Computed properties of Ba3MoN3 (Cmcm)

This crystal was modelled from Mg3MoN3 (Cmcm; itself a constructed crystal) by replacing Mg by Ba.

The geometry is from r2SCAN (VASP, 520 eV cutoff) under symmetry constraints. Single-point runs followed with the hybrid HSE06 (VASP). Values from PBEsol (VASP) follow a separate relaxation.

Computing times, on virtual CPUs of a shared Intel Xeon server
Method | k-points | One run
r2SCAN (VASP) | 4×4×6 | 4.7 min on 8 CPUs
PBEsol (VASP) | 4×4×6 | 3.4 min on 6 CPUs
HSE06 (VASP) | 4×4×6 | 29 min on 16 CPUs
One run is the wall time to compute the 14-atom cell from scratch, at fixed geometry with those k-points, plus any analysis of its bands, orbitals and charges, which differs between methods. HSE06 (VASP) takes its exact exchange from every second k-point along each axis.

HSE06 tends to make a metal's bands too wide and its moments too large, so a GGA is often nearer to measurement. The density of states is a broadened average over interpolated bands, and can be 20% or more from the value at the Fermi level itself.

The crystal is orthorhombic (Cmcm). Its primitive cell in extended XYZ format, in Å:
14
Lattice="-7.3207 0.6274 0 0.9096 -7.291 0 0 0 5.937" pbc="T T T"
N -0.181 -6.242 4.453
N -6.23 -0.422 1.484
N -3.304 -5.549 4.453
N -3.107 -1.114 1.484
N -5.417 -3.516 1.484
N -0.994 -3.148 4.453
Ba -6.413 -0.246 4.453
Ba 0.002 -6.418 1.484
Ba -5.443 -3.765 4.453
Ba -0.968 -2.899 1.484
Ba -3.552 -5.585 1.484
Ba -2.859 -1.079 4.453
Mo -1.542 -4.932 4.453
Mo -4.869 -1.732 1.484

Formation energy (eV/atom): r2SCAN gives −0.888, PBEsol gives −0.806
Volume per atom (Å³): r2SCAN gives 22.39, PBEsol gives 21.54
Density of states within 0.4 eV of E_F (states/eV per atom): r2SCAN gives 0.37, HSE06 gives 0.27, PBEsol gives 0.38

It has no band gap in r2SCAN, and the states at the Fermi level are mainly Mo d and Ba d. It has none in HSE06 either. GAM in the program VASP disagrees on the formation energy, giving −0.256 eV/atom.

At 0 K, the machine-learned potential PET-OMat-S finds no imaginary vibration in a supercell of 28 atoms.